Relaxed structures from a DFT study of C at the Σ7 (21-30)[0001] symmetric tilt grain boundary in hcp Ru

They can include metastable forms and reference structures, such as a clean host or a free molecule. Learned potentials proposed many of the starting structures, and made any amorphous part.

A periodic cell (CRu108), relaxed in r2SCAN with the first 16 atoms held:
109
Lattice="4.2623 7.1544 0 -4.2623 7.1544 0 0 0 24.4834" pbc="T T T"
Ru 1.066 2.713 0.559
Ru -1.065 4.311 0.594
Ru 1.066 9.867 0.559
Ru -1.065 11.465 0.594
Ru -3.196 7.284 0.99
Ru 1.066 7.285 0.99
Ru -1.065 8.839 1.774
Ru 3.197 8.84 1.774
Ru 1.066 2.329 22.514
Ru 1.066 9.484 22.514
Ru -1.065 6.449 23.426
Ru 3.197 6.448 23.426
Ru 1.066 4.989 23.677
Ru 1.066 12.144 23.677
Ru -1.065 8.812 23.876
Ru 3.197 8.812 23.876
Ru 1.065 4.825 2.06
Ru 1.066 11.979 2.059
Ru -1.066 6.311 2.33
Ru 3.196 6.31 2.33
Ru 1.066 2.258 3.121
Ru 1.066 9.413 3.121
Ru -1.066 3.804 3.289
Ru -1.066 10.959 3.288
Ru -3.197 6.872 3.819
Ru 1.066 6.873 3.82
Ru -1.066 8.394 4.282
Ru 3.197 8.393 4.282
Ru 1.065 4.329 4.759
Ru 1.065 11.483 4.759
Ru -1.066 5.868 5.023
Ru 3.196 5.868 5.024
Ru -3.198 8.932 5.722
Ru 1.065 8.933 5.72
Ru -1.066 3.31 5.97
Ru -1.066 10.464 5.971
Ru -3.198 6.391 6.506
Ru 1.064 6.392 6.506
Ru -1.067 7.917 6.887
Ru 3.196 7.918 6.887
Ru 1.064 3.848 7.421
Ru 1.064 11.003 7.421
Ru -1.067 5.38 7.676
Ru 3.195 5.38 7.678
Ru -3.198 8.441 8.367
Ru 1.062 8.439 8.368
Ru -1.067 2.825 8.626
Ru -1.067 9.981 8.623
Ru -3.199 5.919 9.12
Ru 1.063 5.92 9.122
Ru -1.07 7.443 9.578
Ru 3.196 7.441 9.575
Ru 1.065 3.345 10.092
Ru 1.063 10.507 10.095
Ru -1.069 4.894 10.275
Ru -1.067 12.055 10.281
Ru -3.204 8 11.082
Ru 1.066 8.001 11.051
Ru -1.069 2.34 11.324
Ru -1.065 9.497 11.336
Ru 1.062 5.435 11.625
Ru -3.198 5.453 11.629
Ru -1.043 7.013 12.362
Ru 3.15 7.015 12.37
Ru 1.041 2.894 12.757
Ru 1.094 10.028 12.786
Ru -1.071 4.461 12.851
Ru -1.059 11.594 12.858
Ru -3.187 5.505 14.026
Ru 1.054 5.535 14.015
Ru -1.027 9.302 14.065
Ru -1.083 2.201 14.2
Ru -3.255 7.866 14.305
Ru 1.116 7.885 14.439
Ru -1.091 4.853 15.404
Ru -1.044 12.056 15.375
Ru 1.048 3.379 15.489
Ru 1.068 10.431 15.498
C -2.159 8.849 15.673
Ru -1.021 7.31 16.132
Ru 3.187 7.401 16.113
Ru -3.212 5.86 16.562
Ru 1.111 5.85 16.563
Ru -1.078 2.825 17.009
Ru -1.04 10.029 17.062
Ru 1.085 8.447 17.288
Ru -3.223 8.426 17.366
Ru -1.069 5.398 18.004
Ru 3.203 5.375 18.023
Ru 1.077 11.016 18.244
Ru 1.054 3.874 18.263
Ru -1.043 7.918 18.786
Ru 3.18 7.926 18.768
Ru -3.195 6.428 19.181
Ru 1.072 6.408 19.177
Ru -1.067 3.33 19.695
Ru -1.062 10.485 19.682
Ru -3.194 8.945 19.918
Ru 1.071 8.951 19.92
Ru -1.065 5.891 20.65
Ru 3.198 5.892 20.653
Ru 1.066 4.364 20.924
Ru 1.067 11.514 20.923
Ru -1.062 8.458 21.359
Ru 3.198 8.456 21.358
Ru -3.195 6.942 21.807
Ru 1.067 6.943 21.806
Ru -1.063 3.894 22.409
Ru -1.064 11.048 22.411

A periodic cell (CRu108), relaxed in r2SCAN with the first 16 atoms held:
109
Lattice="4.2623 7.1544 0 -4.2623 7.1544 0 0 0 24.4834" pbc="T T T"
Ru 1.066 2.713 0.559
Ru -1.065 4.311 0.594
Ru 1.066 9.867 0.559
Ru -1.065 11.465 0.594
Ru -3.196 7.284 0.99
Ru 1.066 7.285 0.99
Ru -1.065 8.839 1.774
Ru 3.197 8.84 1.774
Ru 1.066 2.329 22.514
Ru 1.066 9.484 22.514
Ru -1.065 6.449 23.426
Ru 3.197 6.448 23.426
Ru 1.066 4.989 23.677
Ru 1.066 12.144 23.677
Ru -1.065 8.812 23.876
Ru 3.197 8.812 23.876
Ru 1.066 4.784 2.066
Ru 1.067 11.938 2.068
Ru -1.065 6.269 2.337
Ru 3.197 6.269 2.338
Ru 1.066 2.154 3.127
Ru 1.066 9.308 3.127
Ru -1.064 3.728 3.293
Ru -1.067 10.882 3.293
Ru -3.196 6.763 3.833
Ru 1.067 6.764 3.828
Ru -1.069 8.259 4.278
Ru 3.201 8.259 4.278
Ru 1.066 4.193 4.769
Ru 1.066 11.352 4.77
Ru -1.066 5.736 5.018
Ru 3.199 5.737 5.018
Ru -3.196 8.747 5.736
Ru 1.066 8.756 5.703
Ru -1.069 3.134 5.985
Ru -1.06 10.289 5.985
Ru -3.197 6.216 6.491
Ru 1.066 6.213 6.476
Ru -1.067 7.718 6.908
Ru 3.199 7.718 6.908
Ru 1.066 3.587 7.42
Ru 1.067 10.778 7.452
Ru -1.068 5.157 7.631
Ru -1.062 12.311 7.631
Ru -3.196 8.21 8.422
Ru 1.066 8.243 8.375
Ru -1.049 2.581 8.663
Ru -1.08 9.736 8.663
Ru 1.067 5.617 8.995
Ru -3.195 5.668 9.034
Ru -1.1 7.218 9.823
Ru 3.231 7.218 9.823
C 1.062 7.27 10.115
Ru 1.066 3.055 10.16
Ru -1.093 4.608 10.226
Ru 1.067 10.168 10.198
Ru -1.036 11.763 10.226
Ru 1.065 5.438 11.472
Ru -3.197 5.534 11.474
Ru -1.04 2.259 11.591
Ru -1.087 9.414 11.591
Ru -3.194 7.954 11.658
Ru 1.069 7.957 11.882
Ru -1.067 4.676 12.788
Ru -1.062 11.83 12.788
Ru 1.067 3.153 12.887
Ru 1.066 10.331 12.906
Ru -1.084 7.233 13.41
Ru 3.216 7.233 13.41
Ru -3.196 5.673 13.975
Ru 1.067 5.705 13.951
Ru -1.062 2.593 14.348
Ru -1.067 9.747 14.348
Ru -3.196 8.224 14.618
Ru 1.067 8.23 14.665
Ru -1.06 5.123 15.364
Ru -1.07 12.278 15.364
Ru 1.066 3.594 15.582
Ru 1.067 10.751 15.594
Ru -1.067 7.656 16.099
Ru 3.201 7.657 16.099
Ru -3.196 6.122 16.521
Ru 1.067 6.127 16.526
Ru -1.062 3.028 17.041
Ru -1.067 10.183 17.041
Ru -3.196 8.643 17.295
Ru 1.066 8.642 17.308
Ru -1.065 5.57 17.986
Ru 3.198 5.569 17.986
Ru 1.067 4.034 18.248
Ru 1.066 11.191 18.25
Ru -1.066 8.092 18.769
Ru 3.199 8.092 18.768
Ru -3.196 6.554 19.184
Ru 1.067 6.553 19.183
Ru -1.065 3.474 19.698
Ru -1.065 10.629 19.698
Ru 1.066 1.946 19.918
Ru 1.066 9.1 19.92
Ru -1.065 5.982 20.66
Ru 3.197 5.982 20.66
Ru 1.066 4.451 20.939
Ru 1.066 11.605 20.939
Ru -1.065 8.539 21.341
Ru 3.198 8.54 21.341
Ru -3.196 7.007 21.808
Ru 1.067 7.006 21.809
Ru -1.065 3.924 22.407
Ru -1.065 11.078 22.407

A periodic cell (CRu107), relaxed in r2SCAN with the first 16 atoms held:
108
Lattice="4.2623 7.1544 0 -4.2623 7.1544 0 0 0 24.4834" pbc="T T T"
Ru 1.066 2.713 0.559
Ru -1.065 4.311 0.594
Ru 1.066 9.867 0.559
Ru -1.065 11.465 0.594
Ru -3.196 7.284 0.99
Ru 1.066 7.285 0.99
Ru -1.065 8.839 1.774
Ru 3.197 8.84 1.774
Ru 1.066 2.329 22.514
Ru 1.066 9.484 22.514
Ru -1.065 6.449 23.426
Ru 3.197 6.448 23.426
Ru 1.066 4.989 23.677
Ru 1.066 12.144 23.677
Ru -1.065 8.812 23.876
Ru 3.197 8.812 23.876
Ru 1.067 4.824 2.08
Ru 1.068 11.979 2.079
Ru -1.063 6.314 2.354
Ru 3.198 6.313 2.354
Ru 1.068 2.264 3.142
Ru 1.068 9.418 3.142
Ru -1.063 3.807 3.315
Ru -1.063 10.961 3.314
Ru -3.193 6.878 3.853
Ru 1.069 6.88 3.856
Ru -1.062 8.403 4.311
Ru 3.201 8.403 4.312
Ru 1.07 4.335 4.798
Ru 1.07 11.491 4.793
Ru -1.058 5.877 5.068
Ru 3.199 5.878 5.068
Ru -3.192 8.946 5.76
Ru 1.07 8.939 5.758
Ru -1.06 3.322 6.011
Ru -1.06 10.476 6.012
Ru -3.192 6.403 6.553
Ru 1.071 6.404 6.575
Ru -1.059 7.934 6.938
Ru 3.203 7.932 6.936
Ru 1.071 3.86 7.478
Ru 1.073 11.014 7.474
Ru -1.05 5.394 7.746
Ru 3.195 5.392 7.739
Ru -3.191 8.464 8.428
Ru 1.071 8.452 8.428
Ru -1.052 2.849 8.695
Ru -1.066 10.003 8.692
Ru -3.187 5.928 9.171
Ru 1.074 5.929 9.256
Ru -1.057 7.447 9.625
Ru 3.201 7.448 9.63
Ru 1.073 10.526 10.149
Ru 1.075 3.395 10.199
Ru -1.039 4.922 10.367
Ru -1.068 12.077 10.359
Ru -3.168 8.02 11.109
Ru 1.063 8 11.12
Ru -1.058 2.342 11.374
Ru -1.055 9.505 11.387
Ru -3.173 5.459 11.666
Ru 1.061 5.51 11.974
Ru 3.235 7.064 12.441
Ru -1.136 7.045 12.484
Ru 1.085 10.012 12.834
Ru 1.061 2.865 12.851
Ru -1.089 4.445 12.936
Ru -1.007 11.596 12.899
C 2.129 5.982 13.82
Ru -3.175 5.533 14.049
Ru -1.068 2.179 14.243
Ru -1.045 9.308 14.208
Ru 1.155 7.659 14.332
Ru -3.189 7.897 14.464
Ru -1.075 4.838 15.355
Ru -1.084 12.052 15.361
Ru 1.066 3.259 15.495
Ru 1.058 10.416 15.496
Ru -1.055 7.372 16.063
Ru 3.19 7.38 16.114
Ru 1.035 5.866 16.459
Ru -3.207 5.865 16.551
Ru -1.079 2.817 16.986
Ru -1.062 9.966 16.982
Ru 1.055 8.425 17.234
Ru -3.199 8.451 17.222
Ru -1.064 5.377 17.985
Ru 3.184 5.377 17.976
Ru 1.065 3.834 18.196
Ru 1.061 11.002 18.213
Ru -1.076 7.921 18.71
Ru 3.193 7.921 18.716
Ru 1.064 6.399 19.109
Ru -3.197 6.402 19.154
Ru -1.068 3.322 19.668
Ru -1.071 10.476 19.666
Ru 1.062 1.79 19.891
Ru 1.062 8.936 19.882
Ru -1.062 5.887 20.619
Ru 3.19 5.887 20.626
Ru 1.065 4.358 20.895
Ru 1.062 11.513 20.902
Ru 3.193 8.45 21.342
Ru -1.065 8.451 21.338
Ru -3.198 6.938 21.782
Ru 1.062 6.937 21.777
Ru -1.066 3.896 22.394
Ru -1.067 11.049 22.393

A periodic cell (CRu108), relaxed in r2SCAN with the first 16 atoms held:
109
Lattice="4.2623 7.1544 0 -4.2623 7.1544 0 0 0 24.4834" pbc="T T T"
Ru 1.066 2.713 0.559
Ru -1.065 4.311 0.594
Ru 1.066 9.867 0.559
Ru -1.065 11.465 0.594
Ru -3.196 7.284 0.99
Ru 1.066 7.285 0.99
Ru -1.065 8.839 1.774
Ru 3.197 8.84 1.774
Ru 1.066 2.329 22.514
Ru 1.066 9.484 22.514
Ru -1.065 6.449 23.426
Ru 3.197 6.448 23.426
Ru 1.066 4.989 23.677
Ru 1.066 12.144 23.677
Ru -1.065 8.812 23.876
Ru 3.197 8.812 23.876
Ru 1.067 4.783 2.07
Ru 1.065 11.935 2.073
Ru -1.065 6.266 2.342
Ru 3.198 6.267 2.334
Ru 1.067 2.156 3.125
Ru 1.062 9.313 3.123
Ru -1.064 3.724 3.298
Ru -1.067 10.878 3.297
Ru -3.195 6.764 3.831
Ru 1.067 6.765 3.83
Ru -1.068 8.262 4.28
Ru 3.194 8.273 4.253
Ru 1.067 4.186 4.776
Ru 1.067 11.339 4.777
Ru -1.067 5.732 5.018
Ru 3.198 5.73 5.006
Ru -3.194 8.74 5.742
Ru 1.052 8.748 5.735
Ru -1.068 3.117 6
Ru -1.071 10.271 5.988
Ru -3.176 6.201 6.487
Ru 1.034 6.2 6.471
Ru 3.208 7.723 6.842
Ru -1.076 7.707 6.937
Ru 1.054 3.614 7.465
Ru 1.057 10.765 7.472
Ru -1.052 12.289 7.614
Ru -1.071 5.146 7.655
Ru 1.072 8.2 8.423
Ru -3.203 8.19 8.457
C 2.713 6.892 8.588
Ru -1.054 2.571 8.7
Ru -1.097 9.705 8.676
Ru 1.062 5.663 9.041
Ru -3.177 5.678 9.052
Ru -1.051 7.197 9.793
Ru 1.053 2.997 10.199
Ru 1.074 10.13 10.192
Ru -1.063 11.695 10.222
Ru -1.104 4.609 10.254
Ru 3.298 7.145 10.394
Ru -3.239 5.485 11.461
Ru 1.063 5.483 11.467
Ru -1.051 9.405 11.576
Ru -1.058 2.263 11.657
Ru 1.048 7.941 11.783
Ru -3.139 7.964 11.79
Ru -1.058 4.706 12.793
Ru -1.065 11.855 12.787
Ru 1.077 3.185 12.899
Ru 1.064 10.339 12.894
Ru -1.059 7.243 13.411
Ru 3.207 7.256 13.391
Ru -3.194 5.702 13.959
Ru 1.08 5.702 13.961
Ru -1.058 2.614 14.348
Ru -1.058 9.765 14.348
Ru -3.186 8.243 14.605
Ru 1.073 8.242 14.601
Ru -1.06 5.134 15.366
Ru -1.059 12.286 15.367
Ru 1.071 3.605 15.59
Ru 1.072 10.758 15.588
Ru -1.059 7.671 16.088
Ru 3.203 7.671 16.098
Ru -3.193 6.136 16.52
Ru 1.073 6.135 16.52
Ru -1.06 3.037 17.045
Ru -1.06 10.19 17.039
Ru -3.191 8.653 17.302
Ru 1.071 8.653 17.301
Ru -1.061 5.579 17.984
Ru 3.202 5.58 17.985
Ru 1.071 4.046 18.245
Ru 1.069 11.2 18.244
Ru -1.061 8.099 18.767
Ru 3.201 8.099 18.765
Ru -3.191 6.561 19.183
Ru 1.07 6.561 19.184
Ru -1.062 3.483 19.695
Ru -1.062 10.637 19.695
Ru 1.069 1.953 19.917
Ru 1.069 9.108 19.916
Ru -1.063 5.987 20.661
Ru 3.2 5.987 20.661
Ru 1.068 4.456 20.94
Ru 1.068 11.61 20.94
Ru -1.063 8.546 21.339
Ru 3.199 8.545 21.339
Ru -3.194 7.01 21.808
Ru 1.069 7.01 21.808
Ru -1.063 3.925 22.407
Ru -1.064 11.079 22.406

A periodic cell (CRu107), relaxed in r2SCAN with the first 16 atoms held:
108
Lattice="4.2623 7.1544 0 -4.2623 7.1544 0 0 0 24.4834" pbc="T T T"
Ru 1.066 2.713 0.559
Ru -1.065 4.311 0.594
Ru 1.066 9.867 0.559
Ru -1.065 11.465 0.594
Ru -3.196 7.284 0.99
Ru 1.066 7.285 0.99
Ru -1.065 8.839 1.774
Ru 3.197 8.84 1.774
Ru 1.066 2.329 22.514
Ru 1.066 9.484 22.514
Ru -1.065 6.449 23.426
Ru 3.197 6.448 23.426
Ru 1.066 4.989 23.677
Ru 1.066 12.144 23.677
Ru -1.065 8.812 23.876
Ru 3.197 8.812 23.876
Ru 1.067 4.804 2.079
Ru 1.066 11.959 2.079
Ru -1.065 6.294 2.349
Ru 3.197 6.294 2.349
Ru 1.067 2.221 3.136
Ru 1.066 9.373 3.137
Ru -1.065 3.769 3.311
Ru -1.065 10.923 3.311
Ru -3.195 6.83 3.843
Ru 1.066 6.83 3.848
Ru -1.065 8.343 4.294
Ru 3.201 8.344 4.294
Ru 1.068 4.273 4.782
Ru 1.067 11.428 4.788
Ru 3.2 5.815 5.048
Ru -1.065 5.815 5.051
Ru -3.194 8.846 5.765
Ru 1.066 8.85 5.752
Ru -1.069 3.231 5.999
Ru -1.058 10.385 6.002
Ru -3.197 6.32 6.543
Ru 1.069 6.32 6.527
Ru -1.055 7.835 6.948
Ru 3.19 7.831 6.944
Ru 1.067 3.756 7.452
Ru 1.066 10.897 7.474
Ru -1.071 5.284 7.676
Ru -1.055 12.437 7.673
Ru -3.198 8.373 8.392
Ru 1.074 8.377 8.459
Ru -1.057 2.739 8.691
Ru -1.064 9.888 8.71
Ru -3.199 5.78 9.137
Ru 1.068 5.787 9.103
Ru -1.085 7.3 9.583
Ru 3.225 7.303 9.614
Ru 1.058 3.264 10.132
Ru 1.116 10.346 10.181
Ru -1.085 4.823 10.313
Ru -1.059 11.952 10.3
Ru 1.054 7.862 11.237
Ru -1.015 2.073 11.449
Ru -3.235 6.604 11.547
Ru -1.138 9.25 11.469
Ru 1.064 5.521 11.61
C -2.632 8.215 12.447
Ru -1.079 4.485 12.724
Ru -1.034 11.652 12.716
Ru 1.074 10.013 12.809
Ru 1.053 2.984 12.852
Ru -1.099 7.048 13.311
Ru 3.159 7.026 13.313
Ru -3.21 5.461 13.848
Ru 1.1 5.484 14.006
Ru -1.083 2.4 14.298
Ru -1.043 9.575 14.316
Ru -3.206 8.062 14.582
Ru 1.066 8.051 14.587
Ru -1.081 4.964 15.32
Ru -1.057 12.106 15.342
Ru 1.066 10.566 15.528
Ru 1.059 3.425 15.554
Ru -1.064 7.503 16.062
Ru 3.202 7.508 16.057
Ru -3.203 5.982 16.43
Ru 1.059 5.982 16.506
Ru -1.071 2.894 17.009
Ru -1.065 10.046 17.011
Ru -3.197 8.502 17.277
Ru 1.065 8.507 17.264
Ru -1.077 5.463 17.945
Ru 3.203 5.464 17.948
Ru 1.064 3.929 18.219
Ru 1.064 11.077 18.211
Ru -1.065 7.989 18.753
Ru 3.195 7.991 18.752
Ru -3.197 6.468 19.145
Ru 1.066 6.463 19.153
Ru -1.068 3.393 19.674
Ru -1.065 10.547 19.677
Ru 1.065 1.858 19.902
Ru 1.065 9.018 19.902
Ru -1.068 5.927 20.625
Ru 3.198 5.927 20.627
Ru 1.065 4.399 20.913
Ru 1.065 11.552 20.909
Ru -1.065 8.491 21.338
Ru 3.197 8.492 21.337
Ru -3.197 6.967 21.784
Ru 1.065 6.966 21.787
Ru -1.065 3.908 22.398
Ru -1.065 11.063 22.398

A periodic cell (CRu108), relaxed in r2SCAN with the first 16 atoms held:
109
Lattice="4.2623 7.1544 0 -4.2623 7.1544 0 0 0 24.4834" pbc="T T T"
Ru 1.066 2.713 0.559
Ru -1.065 4.311 0.594
Ru 1.066 9.867 0.559
Ru -1.065 11.465 0.594
Ru -3.196 7.284 0.99
Ru 1.066 7.285 0.99
Ru -1.065 8.839 1.774
Ru 3.197 8.84 1.774
Ru 1.066 2.329 22.514
Ru 1.066 9.484 22.514
Ru -1.065 6.449 23.426
Ru 3.197 6.448 23.426
Ru 1.066 4.989 23.677
Ru 1.066 12.144 23.677
Ru -1.065 8.812 23.876
Ru 3.197 8.812 23.876
Ru 1.069 4.814 2.062
Ru 1.068 11.969 2.06
Ru -1.063 6.301 2.33
Ru 3.2 6.302 2.328
Ru 1.068 2.236 3.12
Ru 1.07 9.391 3.12
Ru -1.061 3.785 3.287
Ru -1.06 10.938 3.287
Ru -3.192 6.849 3.817
Ru 1.073 6.849 3.818
Ru -1.059 8.363 4.273
Ru 3.205 8.365 4.276
Ru 1.072 4.296 4.751
Ru 1.074 11.449 4.756
Ru -1.057 5.836 5.006
Ru 3.202 5.835 5.01
Ru -3.186 8.878 5.72
Ru 1.075 8.878 5.721
Ru -1.055 3.265 5.973
Ru -1.057 10.415 5.968
Ru -3.189 6.34 6.486
Ru 1.075 6.341 6.491
Ru -1.053 7.868 6.894
Ru 3.207 7.861 6.9
Ru 1.072 3.786 7.433
Ru 1.078 10.949 7.416
Ru -1.053 12.468 7.637
Ru -1.059 5.326 7.651
Ru -3.186 8.402 8.367
Ru 1.083 8.395 8.367
Ru -1.074 2.769 8.606
Ru -1.004 9.921 8.628
Ru 1.087 5.848 9.074
Ru -3.208 5.854 9.074
Ru 3.204 7.346 9.537
Ru -1.049 7.365 9.503
Ru 1.117 3.228 10.038
Ru -1.095 4.898 10.223
Ru 1.073 10.386 10.154
Ru -1.042 11.977 10.255
Ru -3.143 7.797 11.139
Ru 1.023 7.838 11.176
Ru -1.047 9.304 11.422
Ru -1.07 1.935 11.455
C -0.097 3.666 11.487
Ru -3.226 5.498 11.636
Ru 1.091 5.523 11.651
Ru 1.035 9.969 12.85
Ru -1.057 11.591 12.813
Ru 1.096 2.787 12.899
Ru -1.15 4.501 12.88
Ru -1.073 7.03 13.293
Ru 3.16 7.025 13.284
Ru -3.261 5.496 14.041
Ru 1.069 5.474 14.041
Ru -1.09 2.343 14.382
Ru -1.056 9.506 14.37
Ru -3.215 8.008 14.648
Ru 1.051 8.007 14.631
Ru -1.081 4.934 15.398
Ru -1.079 12.073 15.409
Ru 1.048 3.38 15.563
Ru 1.053 10.543 15.579
Ru -1.077 7.468 16.114
Ru 3.18 7.463 16.117
Ru 1.053 5.949 16.555
Ru -3.21 5.951 16.563
Ru -1.077 2.871 17.04
Ru -1.077 10.02 17.038
Ru -3.207 8.48 17.3
Ru 1.056 8.48 17.3
Ru -1.075 5.436 18.011
Ru 3.185 5.433 18.01
Ru 1.056 3.901 18.255
Ru 1.057 11.054 18.252
Ru -1.075 7.97 18.78
Ru 3.189 7.97 18.778
Ru -3.206 6.447 19.187
Ru 1.058 6.449 19.185
Ru -1.073 3.371 19.707
Ru -1.073 10.525 19.708
Ru 1.059 1.84 19.928
Ru 1.059 8.995 19.928
Ru -1.071 5.916 20.657
Ru 3.191 5.917 20.658
Ru 1.061 4.389 20.929
Ru 1.06 11.545 20.931
Ru -1.068 8.474 21.358
Ru 3.193 8.474 21.358
Ru -3.201 6.961 21.81
Ru 1.061 6.96 21.809
Ru -1.067 3.902 22.409
Ru -1.068 11.056 22.409

A periodic cell (CRu108), relaxed in r2SCAN with the first 16 atoms held:
109
Lattice="4.2623 7.1544 0 -4.2623 7.1544 0 0 0 24.4834" pbc="T T T"
Ru 1.066 2.713 0.559
Ru -1.065 4.311 0.594
Ru 1.066 9.867 0.559
Ru -1.065 11.465 0.594
Ru -3.196 7.284 0.99
Ru 1.066 7.285 0.99
Ru -1.065 8.839 1.774
Ru 3.197 8.84 1.774
Ru 1.066 2.329 22.514
Ru 1.066 9.484 22.514
Ru -1.065 6.449 23.426
Ru 3.197 6.448 23.426
Ru 1.066 4.989 23.677
Ru 1.066 12.144 23.677
Ru -1.065 8.812 23.876
Ru 3.197 8.812 23.876
Ru 1.071 4.814 2.064
Ru 1.071 11.969 2.064
Ru -1.06 6.301 2.333
Ru 3.204 6.302 2.331
Ru 1.072 2.237 3.125
Ru 1.072 9.392 3.125
Ru -1.058 3.785 3.294
Ru -1.057 10.939 3.293
Ru 1.076 6.849 3.817
Ru -3.187 6.85 3.821
Ru -1.053 8.365 4.279
Ru 3.208 8.366 4.283
Ru 1.078 4.298 4.761
Ru 1.08 11.451 4.765
Ru -1.051 5.838 5.019
Ru 3.211 5.838 5.013
Ru -3.182 8.882 5.727
Ru 1.081 8.885 5.73
Ru -1.046 3.268 5.982
Ru -1.047 10.417 5.978
Ru -3.177 6.347 6.495
Ru 1.086 6.347 6.496
Ru -1.049 7.87 6.904
Ru 3.216 7.874 6.916
Ru 1.09 3.796 7.443
Ru 1.093 10.948 7.434
Ru -1.036 12.482 7.641
Ru -1.05 5.326 7.665
Ru -3.179 8.409 8.39
Ru 1.091 8.397 8.387
Ru -1.056 2.775 8.654
Ru -1.039 9.913 8.651
Ru 1.076 5.831 9.047
Ru -3.175 5.874 9.082
Ru -1.04 7.37 9.528
Ru 3.217 7.353 9.549
Ru 1.091 3.256 10.117
Ru 1.111 10.406 10.146
Ru -0.941 11.946 10.204
Ru -1.046 4.887 10.3
Ru -3.184 7.846 11.156
Ru 1.033 7.976 11.19
Ru -1.08 9.338 11.407
Ru -1.073 2.13 11.453
Ru 1.483 5.706 11.529
Ru -3.21 5.513 11.637
C 0.272 4.237 11.744
Ru -0.997 11.592 12.83
Ru 1.108 2.776 12.877
Ru -1.273 4.383 12.894
Ru 1.016 9.927 12.856
Ru -1.102 7.054 13.237
Ru 3.135 7.045 13.265
Ru 1.012 5.432 13.954
Ru -3.274 5.532 14.051
Ru -1.111 2.296 14.363
Ru -1.079 9.49 14.371
Ru -3.219 7.999 14.642
Ru 1.022 7.973 14.625
Ru -1.102 4.939 15.37
Ru -1.099 12.072 15.387
Ru 1.034 3.382 15.552
Ru 1.038 10.539 15.571
Ru -1.091 7.454 16.111
Ru 3.16 7.452 16.111
Ru 1.038 5.933 16.507
Ru -3.221 5.943 16.564
Ru -1.09 2.868 17.029
Ru -1.092 10.02 17.03
Ru -3.222 8.478 17.292
Ru 1.04 8.473 17.289
Ru -1.084 5.428 17.999
Ru 3.168 5.426 17.997
Ru 1.044 3.893 18.243
Ru 1.045 11.049 18.243
Ru -1.084 7.966 18.771
Ru 3.177 7.966 18.77
Ru -3.217 6.442 19.181
Ru 1.047 6.445 19.171
Ru -1.082 3.367 19.7
Ru -1.082 10.521 19.702
Ru 1.05 1.838 19.922
Ru 1.05 8.989 19.922
Ru -1.078 5.914 20.648
Ru 3.182 5.913 20.649
Ru 1.054 4.386 20.924
Ru 1.054 11.543 20.927
Ru -1.075 8.472 21.355
Ru 3.187 8.472 21.355
Ru -3.207 6.959 21.804
Ru 1.056 6.958 21.802
Ru -1.071 3.902 22.406
Ru -1.071 11.056 22.406

A periodic cell (CRu108), relaxed in r2SCAN with the first 16 atoms held:
109
Lattice="4.2623 7.1544 0 -4.2623 7.1544 0 0 0 24.4834" pbc="T T T"
Ru 1.066 2.713 0.559
Ru -1.065 4.311 0.594
Ru 1.066 9.867 0.559
Ru -1.065 11.465 0.594
Ru -3.196 7.284 0.99
Ru 1.066 7.285 0.99
Ru -1.065 8.839 1.774
Ru 3.197 8.84 1.774
Ru 1.066 2.329 22.514
Ru 1.066 9.484 22.514
Ru -1.065 6.449 23.426
Ru 3.197 6.448 23.426
Ru 1.066 4.989 23.677
Ru 1.066 12.144 23.677
Ru -1.065 8.812 23.876
Ru 3.197 8.812 23.876
Ru 1.066 4.839 2.055
Ru 1.066 11.993 2.055
Ru -1.065 6.323 2.321
Ru 3.197 6.323 2.321
Ru 1.066 2.294 3.12
Ru 1.066 9.448 3.121
Ru -1.066 3.831 3.286
Ru -1.066 10.985 3.286
Ru -3.196 6.909 3.808
Ru 1.066 6.909 3.808
Ru -1.065 8.438 4.286
Ru 3.197 8.439 4.286
Ru 1.066 4.376 4.751
Ru 1.066 11.53 4.752
Ru -1.066 5.914 5.018
Ru 3.197 5.914 5.017
Ru 1.066 1.836 5.718
Ru 1.065 8.993 5.718
Ru -1.067 3.369 5.966
Ru -1.064 10.523 5.967
Ru -3.197 6.455 6.5
Ru 1.065 6.457 6.498
Ru -1.064 7.987 6.884
Ru 3.195 7.986 6.884
Ru 1.065 3.922 7.412
Ru 1.065 11.074 7.418
Ru -1.066 5.453 7.672
Ru 3.197 5.453 7.672
Ru -3.197 8.528 8.35
Ru 1.065 8.526 8.365
Ru -1.068 2.913 8.625
Ru -1.064 10.067 8.625
Ru -3.197 6.008 9.117
Ru 1.065 6.007 9.116
Ru -1.067 7.535 9.568
Ru 3.196 7.536 9.567
Ru 1.066 3.459 10.074
Ru 1.065 10.619 10.096
Ru -1.07 4.998 10.278
Ru -1.062 12.153 10.278
Ru -3.197 8.112 11.034
Ru 1.065 8.1 11.037
Ru -1.076 2.453 11.326
Ru -1.057 9.607 11.326
Ru 1.065 5.55 11.627
Ru -3.197 5.575 11.654
Ru -1.034 7.123 12.338
Ru 3.165 7.122 12.335
Ru 1.065 3.062 12.737
Ru -1.08 4.558 12.847
Ru 1.065 10.133 12.812
Ru -1.051 11.712 12.848
Ru -3.2 7.972 13.887
Ru 1.065 5.548 14.039
Ru -3.196 5.476 14.089
Ru -1.097 2.268 14.155
Ru -1.036 9.422 14.156
Ru 1.065 7.92 14.419
Ru -1.036 4.792 15.404
Ru -1.096 11.947 15.404
Ru 1.065 3.191 15.46
Ru 1.065 10.417 15.546
C -3.193 7.471 15.677
Ru -1.071 7.374 16.037
Ru 3.204 7.375 16.037
Ru -3.197 5.743 16.622
Ru 1.067 5.84 16.567
Ru -1.079 2.784 17.015
Ru -1.052 9.939 17.015
Ru 1.066 8.392 17.261
Ru -3.196 8.455 17.365
Ru -1.056 5.339 18.026
Ru -1.074 12.493 18.026
Ru 1.066 3.815 18.23
Ru 1.066 10.928 18.278
Ru -1.058 7.89 18.76
Ru 3.189 7.891 18.761
Ru -3.197 6.376 19.198
Ru 1.066 6.381 19.182
Ru -1.06 3.298 19.696
Ru -1.071 10.453 19.696
Ru 1.066 8.914 19.92
Ru -3.196 8.92 19.96
Ru -1.063 5.871 20.654
Ru 3.194 5.871 20.654
Ru 1.066 4.351 20.923
Ru 1.066 11.499 20.923
Ru -1.059 8.426 21.365
Ru 3.191 8.426 21.365
Ru -3.196 6.924 21.813
Ru 1.066 6.924 21.807
Ru -1.066 3.888 22.409
Ru -1.064 11.042 22.409
